Relaxed structures from a DFT study of these cases:
- Mo (Im-3m)
- pseudomorphic Mo on W(100)

They can include metastable forms and reference structures, such as a clean host or a free molecule. Learned potentials proposed many of the starting structures, and made any amorphous part.

Whole layers (MoW10, net moment 0.8 μB), relaxed in r2SCAN+rVV10 with the first 2 atoms held:
11
Lattice="3.1616 0 0 0 3.1616 0 0 0 36.2" pbc="T T F"
W 0 0 2
W 1.581 1.581 3.581
W 0 0 5.155
W 1.581 1.581 6.735
W 0 0 8.312
W 1.581 1.581 9.897
W 0 0 11.467
W 1.581 1.581 13.058
W 0 0 14.615
W 1.581 1.581 16.239
Mo 0 0 17.631

Whole layers (MoW10), relaxed in PBEsol with the first 2 atoms held:
11
Lattice="3.1545 0 0 0 3.1545 0 0 0 36.1185" pbc="T T F"
W 0 0 1.996
W 1.577 1.577 3.573
W 0 0 5.139
W 1.577 1.577 6.718
W 0 0 8.291
W 1.577 1.577 9.873
W 0 0 11.44
W 1.577 1.577 13.027
W 0 0 14.586
W 1.577 1.577 16.201
Mo 0 0 17.587

Whole layers (MoW10), relaxed in rev-vdW-DF2 with the first 2 atoms held:
11
Lattice="3.172 0 0 0 3.172 0 0 0 36.3191" pbc="T T F"
W 0 0 2.007
W 1.586 1.586 3.593
W 0 0 5.169
W 1.586 1.586 6.756
W 0 0 8.338
W 1.586 1.586 9.928
W 0 0 11.502
W 1.586 1.586 13.099
W 0 0 14.664
W 1.586 1.586 16.291
Mo 0 0 17.688

Whole layers (MoW10), relaxed in RPBE with the first 2 atoms held:
11
Lattice="3.1975 0 0 0 3.1975 0 0 0 36.6112" pbc="T T F"
W 0 0 2.023
W 1.599 1.599 3.621
W 0 0 5.213
W 1.599 1.599 6.811
W 0 0 8.406
W 1.599 1.599 10.009
W 0 0 11.596
W 1.599 1.599 13.206
W 0 0 14.781
W 1.599 1.599 16.424
Mo 0 0 17.828

Whole layers (Mo2W10, net moment 0.9 μB), relaxed in r2SCAN+rVV10 with the first 2 atoms held:
12
Lattice="3.1616 0 0 0 3.1616 0 0 0 36.2" pbc="T T F"
W 0 0 2
W 1.581 1.581 3.581
W 0 0 5.153
W 1.581 1.581 6.735
W 0 0 8.309
W 1.581 1.581 9.897
W 0 0 11.474
W 1.581 1.581 13.051
W 0 0 14.635
W 1.581 1.581 16.2
Mo 0 0 17.811
Mo 1.581 1.581 19.184

Whole layers (Mo2W10), relaxed in PBEsol with the first 2 atoms held:
12
Lattice="3.1545 0 0 0 3.1545 0 0 0 36.1185" pbc="T T F"
W 0 0 1.996
W 1.577 1.577 3.573
W 0 0 5.138
W 1.577 1.577 6.718
W 0 0 8.287
W 1.577 1.577 9.873
W 0 0 11.446
W 1.577 1.577 13.021
W 0 0 14.602
W 1.577 1.577 16.166
Mo 0 0 17.769
Mo 1.577 1.577 19.133

Whole layers (Mo2W10), relaxed in rev-vdW-DF2 with the first 2 atoms held:
12
Lattice="3.172 0 0 0 3.172 0 0 0 36.3191" pbc="T T F"
W 0 0 2.007
W 1.586 1.586 3.593
W 0 0 5.168
W 1.586 1.586 6.756
W 0 0 8.334
W 1.586 1.586 9.928
W 0 0 11.509
W 1.586 1.586 13.092
W 0 0 14.682
W 1.586 1.586 16.253
Mo 0 0 17.867
Mo 1.586 1.586 19.243

Whole layers (Mo2W10), relaxed in RPBE with the first 2 atoms held:
12
Lattice="3.1975 0 0 0 3.1975 0 0 0 36.6112" pbc="T T F"
W 0 0 2.023
W 1.599 1.599 3.621
W 0 0 5.212
W 1.599 1.599 6.811
W 0 0 8.401
W 1.599 1.599 10.008
W 0 0 11.601
W 1.599 1.599 13.197
W 0 0 14.799
W 1.599 1.599 16.381
Mo 0 0 18.011
Mo 1.599 1.599 19.393

Whole layers (Mo3W10, net moment 0.8 μB), relaxed in r2SCAN+rVV10 with the first 2 atoms held:
13
Lattice="3.1616 0 0 0 3.1616 0 0 0 36.2" pbc="T T F"
W 0 0 2
W 1.581 1.581 3.581
W 0 0 5.154
W 1.581 1.581 6.735
W 0 0 8.31
W 1.581 1.581 9.894
W 0 0 11.472
W 1.581 1.581 13.061
W 0 0 14.627
W 1.581 1.581 16.224
Mo 0 0 17.769
Mo 1.581 1.581 19.392
Mo 0 0 20.756

Whole layers (Mo3W10), relaxed in PBEsol with the first 2 atoms held:
13
Lattice="3.1545 0 0 0 3.1545 0 0 0 36.1185" pbc="T T F"
W 0 0 1.995
W 1.577 1.577 3.573
W 0 0 5.138
W 1.577 1.577 6.717
W 0 0 8.287
W 1.577 1.577 9.866
W 0 0 11.44
W 1.577 1.577 13.026
W 0 0 14.589
W 1.577 1.577 16.18
Mo 0 0 17.723
Mo 1.577 1.577 19.333
Mo 0 0 20.686

Whole layers (Mo3W10), relaxed in rev-vdW-DF2 with the first 2 atoms held:
13
Lattice="3.172 0 0 0 3.172 0 0 0 36.3191" pbc="T T F"
W 0 0 2.007
W 1.586 1.586 3.593
W 0 0 5.169
W 1.586 1.586 6.756
W 0 0 8.335
W 1.586 1.586 9.923
W 0 0 11.505
W 1.586 1.586 13.101
W 0 0 14.671
W 1.586 1.586 16.273
Mo 0 0 17.822
Mo 1.586 1.586 19.447
Mo 0 0 20.81

Whole layers (Mo3W10), relaxed in RPBE with the first 2 atoms held:
13
Lattice="3.1975 0 0 0 3.1975 0 0 0 36.6112" pbc="T T F"
W 0 0 2.023
W 1.599 1.599 3.621
W 0 0 5.212
W 1.599 1.599 6.811
W 0 0 8.403
W 1.599 1.599 10.004
W 0 0 11.6
W 1.599 1.599 13.207
W 0 0 14.791
W 1.599 1.599 16.406
Mo 0 0 17.965
Mo 1.599 1.599 19.608
Mo 0 0 20.978

Whole layers (MoW10, net moment 0.8 μB), relaxed in r2SCAN+rVV10 with the first 2 atoms held:
11
Lattice="3.1616 0 0 0 3.1616 0 0 0 36.2" pbc="T T F"
W 0 0 2
W 1.581 1.581 3.581
W 0 0 5.156
W 1.581 1.581 6.736
W 0 0 8.314
W 1.581 1.581 9.898
W 0 0 11.471
W 1.581 1.581 13.057
W 0 0 14.623
Mo 1.581 1.581 16.233
W 0 0 17.606

Whole layers (MoW10), relaxed in PBEsol with the first 2 atoms held:
11
Lattice="3.1545 0 0 0 3.1545 0 0 0 36.1185" pbc="T T F"
W 0 0 1.996
W 1.577 1.577 3.573
W 0 0 5.14
W 1.577 1.577 6.717
W 0 0 8.292
W 1.577 1.577 9.872
W 0 0 11.442
W 1.577 1.577 13.024
W 0 0 14.591
Mo 1.577 1.577 16.191
W 0 0 17.561

Whole layers (MoW10), relaxed in rev-vdW-DF2 with the first 2 atoms held:
11
Lattice="3.172 0 0 0 3.172 0 0 0 36.3191" pbc="T T F"
W 0 0 2.007
W 1.586 1.586 3.593
W 0 0 5.17
W 1.586 1.586 6.755
W 0 0 8.339
W 1.586 1.586 9.928
W 0 0 11.505
W 1.586 1.586 13.098
W 0 0 14.67
Mo 1.586 1.586 16.283
W 0 0 17.663

Whole layers (MoW10), relaxed in RPBE with the first 2 atoms held:
11
Lattice="3.1975 0 0 0 3.1975 0 0 0 36.6112" pbc="T T F"
W 0 0 2.023
W 1.599 1.599 3.621
W 0 0 5.214
W 1.599 1.599 6.811
W 0 0 8.407
W 1.599 1.599 10.009
W 0 0 11.599
W 1.599 1.599 13.204
W 0 0 14.786
Mo 1.599 1.599 16.417
W 0 0 17.8
